Relaxed crystal structures

MnVF6 (P21/c), relaxed in r2SCAN:
{"group": "P2_1/n", "cell": {"a": 5.189, "b": 5.437, "c": 7.516, "beta": 89.74}, "sites": [["V", "2a", 0, 0, 0], ["Mn", "2d", 0, 0, 0.5], ["F", "4e", 0.1053, 0.0156, 0.2352], ["F", "4e", 0.7092, 0.1841, 0.0491], ["F", "4e", 0.1846, 0.2894, 0.9488]]}

MnVF6 (P21/c), relaxed in r2SCAN:
{"group": "P2_1/c", "cell": {"a": 7.538, "b": 5.12, "c": 5.35, "beta": 94.04}, "sites": [["Mn", "2a", 0, 0, 0], ["V", "2b", 0.5, 0, 0], ["F", "4e", 0.2655, 0.1111, 0.0021], ["F", "4e", 0.9507, 0.2951, 0.2035], ["F", "4e", 0.5544, 0.1942, 0.2987]]}
